Relaxed surfaces of SbTiSn (Pnma)

Miller indices refer to the conventional cell with roughly a = 7.0 Å, b = 3.8 Å, c = 9.6 Å. A slab's termination, or an adsorbate's site, needn't be the most stable one. Unless it was free, the lattice is the bulk crystal's, which may come from another functional.

A (101) slab (8 Sb, 8 Sn and 8 Ti atoms), relaxed in RPBE:
24
Lattice="3.9 0 0 0 12.0718 0 0 0 25.3551" pbc="T T F"
Sb 2.925 0.55 7.389
Ti 0.975 10.767 7.865
Sn 2.925 4.097 7.972
Sb 0.975 6.965 8.313
Ti 0.975 1.503 9.226
Sn 2.925 9.073 9.288
Sn 0.975 4.21 10.354
Ti 2.925 6.45 10.511
Sn 0.975 10.976 10.661
Sb 2.925 1.339 11.237
Sb 0.975 7.453 12.376
Ti 2.925 9.54 12.369
Ti 0.975 2.532 12.987
Sb 2.925 4.619 12.979
Sb 0.975 10.733 14.118
Sn 2.925 1.095 14.694
Ti 0.975 5.622 14.844
Sn 2.925 7.862 15.001
Sn 0.975 2.999 16.067
Ti 2.925 10.569 16.129
Sb 2.925 5.107 17.042
Sn 0.975 7.975 17.383
Ti 2.925 1.305 17.49
Sb 0.975 11.521 17.966

A (101) slab with H added as an adsorbate (1 H, 16 Sb, 16 Sn and 16 Ti atoms), relaxed in RPBE with the first 32 atoms held:
49
Lattice="7.7999 0 0 0 12.0718 0 0 0 25.3551" pbc="T T F"
Sb 2.925 0.55 6.139
Sb 6.825 0.55 6.139
Ti 0.975 10.767 6.615
Ti 4.875 10.767 6.615
Sn 2.925 4.097 6.722
Sn 6.825 4.097 6.722
Sb 0.975 6.965 7.063
Sb 4.875 6.965 7.063
Ti 0.975 1.503 7.976
Ti 4.875 1.503 7.976
Sn 2.925 9.073 8.038
Sn 6.825 9.073 8.038
Sn 0.975 4.21 9.104
Sn 4.875 4.21 9.104
Ti 2.925 6.45 9.261
Ti 6.825 6.45 9.261
Sn 0.975 10.976 9.411
Sn 4.875 10.976 9.411
Sb 2.925 1.339 9.987
Sb 6.825 1.339 9.987
Sb 0.975 7.453 11.126
Sb 4.875 7.453 11.126
Ti 2.925 9.54 11.119
Ti 6.825 9.54 11.119
Ti 0.975 2.532 11.737
Ti 4.875 2.532 11.737
Sb 2.925 4.619 11.729
Sb 6.825 4.619 11.729
Sb 0.975 10.733 12.868
Sb 4.875 10.733 12.868
Sn 2.925 7.862 13.751
Sn 6.825 7.862 13.751
Sn 2.9 1.084 13.484
Sn 6.85 1.084 13.484
Ti 0.975 5.647 13.558
Ti 4.875 5.636 13.621
Sn 0.975 3.078 14.683
Sn 4.875 2.933 14.921
Ti 3.039 10.571 14.878
Ti 6.711 10.571 14.878
Sb 2.948 5.13 15.767
Sb 6.802 5.13 15.767
Sn 4.875 8.145 16.074
Sn 0.975 7.873 16.169
Ti 2.406 1.311 16.396
Ti 7.344 1.311 16.396
Sb 4.875 12.06 16.555
Sb 0.975 11.08 16.722
H 0.975 1.944 17.464

A (101) slab with H added as an adsorbate (1 H, 16 Sb, 16 Sn and 16 Ti atoms), relaxed in RPBE with the first 32 atoms held:
49
Lattice="7.7999 0 0 0 12.0718 0 0 0 25.3551" pbc="T T F"
Sb 2.925 0.55 6.139
Sb 6.825 0.55 6.139
Ti 0.975 10.767 6.615
Ti 4.875 10.767 6.615
Sn 2.925 4.097 6.722
Sn 6.825 4.097 6.722
Sb 0.975 6.965 7.063
Sb 4.875 6.965 7.063
Ti 0.975 1.503 7.976
Ti 4.875 1.503 7.976
Sn 2.925 9.073 8.038
Sn 6.825 9.073 8.038
Sn 0.975 4.21 9.104
Sn 4.875 4.21 9.104
Ti 2.925 6.45 9.261
Ti 6.825 6.45 9.261
Sn 0.975 10.976 9.411
Sn 4.875 10.976 9.411
Sb 2.925 1.339 9.987
Sb 6.825 1.339 9.987
Sb 0.975 7.453 11.126
Sb 4.875 7.453 11.126
Ti 2.925 9.54 11.119
Ti 6.825 9.54 11.119
Ti 0.975 2.532 11.737
Ti 4.875 2.532 11.737
Sb 2.925 4.619 11.729
Sb 6.825 4.619 11.729
Sb 0.975 10.733 12.868
Sb 4.875 10.733 12.868
Sn 2.925 7.862 13.751
Sn 6.825 7.862 13.751
Sn 2.925 1.115 13.469
Sn 6.825 1.072 13.459
Ti 0.974 5.626 13.578
Ti 4.875 5.626 13.578
Sn 0.954 3 14.828
Sn 4.896 3 14.828
Ti 2.925 10.58 14.857
Ti 6.825 10.55 14.873
Sb 2.925 5.111 15.767
Sb 6.825 5.176 15.763
Sn 0.978 7.967 16.145
Sn 4.872 7.967 16.145
Ti 2.925 1.329 16.273
Ti 6.825 1.406 16.433
Sb 0.972 11.537 16.662
Sb 4.878 11.537 16.662
H 6.825 2.068 18.049

A (101) slab with CH3 added as an adsorbate (1 C, 3 H, 16 Sb, 16 Sn and 16 Ti atoms), relaxed in RPBE with the first 32 atoms held:
52
Lattice="7.7999 0 0 0 12.0718 0 0 0 25.3551" pbc="T T F"
Sb 2.925 0.55 6.139
Sb 6.825 0.55 6.139
Ti 0.975 10.767 6.615
Ti 4.875 10.767 6.615
Sn 2.925 4.097 6.722
Sn 6.825 4.097 6.722
Sb 0.975 6.965 7.063
Sb 4.875 6.965 7.063
Ti 0.975 1.503 7.976
Ti 4.875 1.503 7.976
Sn 2.925 9.073 8.038
Sn 6.825 9.073 8.038
Sn 0.975 4.21 9.104
Sn 4.875 4.21 9.104
Ti 2.925 6.45 9.261
Ti 6.825 6.45 9.261
Sn 0.975 10.976 9.411
Sn 4.875 10.976 9.411
Sb 2.925 1.339 9.987
Sb 6.825 1.339 9.987
Sb 0.975 7.453 11.126
Sb 4.875 7.453 11.126
Ti 2.925 9.54 11.119
Ti 6.825 9.54 11.119
Ti 0.975 2.532 11.737
Ti 4.875 2.532 11.737
Sb 2.925 4.619 11.729
Sb 6.825 4.619 11.729
Sb 0.975 10.733 12.868
Sb 4.875 10.733 12.868
Sn 2.925 7.862 13.751
Sn 6.825 7.862 13.751
Sn 2.925 1.121 13.47
Sn 6.825 1.058 13.467
Ti 0.976 5.63 13.578
Ti 4.874 5.63 13.578
Sn 0.939 3.003 14.82
Sn 4.911 3.003 14.82
Ti 6.825 10.544 14.887
Ti 2.925 10.589 14.853
Sb 2.925 5.067 15.78
Sb 6.825 5.214 15.75
Sn 0.978 7.971 16.133
Sn 4.872 7.971 16.133
Ti 2.925 1.35 16.263
Ti 6.825 1.469 16.531
Sb 0.969 11.557 16.655
Sb 4.881 11.557 16.655
C 6.825 2.172 18.527
H 5.933 2.802 18.688
H 7.717 2.802 18.688
H 6.825 1.362 19.272

A (101) slab with CH3 added as an adsorbate (1 C, 3 H, 16 Sb, 16 Sn and 16 Ti atoms), relaxed in RPBE with the first 32 atoms held:
52
Lattice="7.7999 0 0 0 12.0718 0 0 0 25.3551" pbc="T T F"
Sb 2.925 0.55 6.139
Sb 6.825 0.55 6.139
Ti 0.975 10.767 6.615
Ti 4.875 10.767 6.615
Sn 2.925 4.097 6.722
Sn 6.825 4.097 6.722
Sb 0.975 6.965 7.063
Sb 4.875 6.965 7.063
Ti 0.975 1.503 7.976
Ti 4.875 1.503 7.976
Sn 2.925 9.073 8.038
Sn 6.825 9.073 8.038
Sn 0.975 4.21 9.104
Sn 4.875 4.21 9.104
Ti 2.925 6.45 9.261
Ti 6.825 6.45 9.261
Sn 0.975 10.976 9.411
Sn 4.875 10.976 9.411
Sb 2.925 1.339 9.987
Sb 6.825 1.339 9.987
Sb 0.975 7.453 11.126
Sb 4.875 7.453 11.126
Ti 2.925 9.54 11.119
Ti 6.825 9.54 11.119
Ti 0.975 2.532 11.737
Ti 4.875 2.532 11.737
Sb 2.925 4.619 11.729
Sb 6.825 4.619 11.729
Sb 0.975 10.733 12.868
Sb 4.875 10.733 12.868
Sn 2.925 7.862 13.751
Sn 6.825 7.862 13.751
Sn 2.899 1.072 13.483
Sn 6.85 1.077 13.486
Ti 0.975 5.646 13.56
Ti 4.876 5.64 13.626
Sn 0.979 3.067 14.684
Sn 4.872 2.93 14.916
Ti 3.051 10.57 14.886
Ti 6.7 10.571 14.883
Sb 2.949 5.142 15.763
Sb 6.804 5.129 15.765
Sn 4.875 8.155 16.063
Sn 0.974 7.842 16.172
Ti 2.363 1.293 16.448
Ti 7.386 1.295 16.443
Sb 4.876 0.048 16.549
Sb 0.973 11.022 16.713
C 0.99 2.087 18.129
H 1.03 3.182 18.219
H 0.099 1.746 18.704
H 1.822 1.671 18.742

A (101) slab (16 Sb, 16 Sn and 16 Ti atoms), relaxed in RPBE with the first 32 atoms held:
48
Lattice="7.7999 0 0 0 12.0718 0 0 0 25.3551" pbc="T T F"
Sb 2.925 0.55 6.139
Sb 6.825 0.55 6.139
Ti 0.975 10.767 6.615
Ti 4.875 10.767 6.615
Sn 2.925 4.097 6.722
Sn 6.825 4.097 6.722
Sb 0.975 6.965 7.063
Sb 4.875 6.965 7.063
Ti 0.975 1.503 7.976
Ti 4.875 1.503 7.976
Sn 2.925 9.073 8.038
Sn 6.825 9.073 8.038
Sn 0.975 4.21 9.104
Sn 4.875 4.21 9.104
Ti 2.925 6.45 9.261
Ti 6.825 6.45 9.261
Sn 0.975 10.976 9.411
Sn 4.875 10.976 9.411
Sb 2.925 1.339 9.987
Sb 6.825 1.339 9.987
Sb 0.975 7.453 11.126
Sb 4.875 7.453 11.126
Ti 2.925 9.54 11.119
Ti 6.825 9.54 11.119
Ti 0.975 2.532 11.737
Ti 4.875 2.532 11.737
Sb 2.925 4.619 11.729
Sb 6.825 4.619 11.729
Sb 0.975 10.733 12.868
Sb 4.875 10.733 12.868
Sn 2.925 7.862 13.751
Sn 6.825 7.862 13.751
Sn 2.924 1.102 13.444
Sn 6.825 1.102 13.444
Ti 0.975 5.625 13.588
Ti 4.875 5.625 13.588
Sn 0.975 3.007 14.819
Sn 4.875 3.006 14.819
Ti 2.924 10.569 14.877
Ti 6.825 10.569 14.877
Sb 2.925 5.113 15.791
Sb 6.825 5.113 15.791
Sn 0.975 7.994 16.127
Sn 4.875 7.996 16.128
Ti 2.924 1.314 16.238
Ti 6.826 1.314 16.238
Sb 0.975 11.53 16.713
Sb 4.875 11.531 16.711
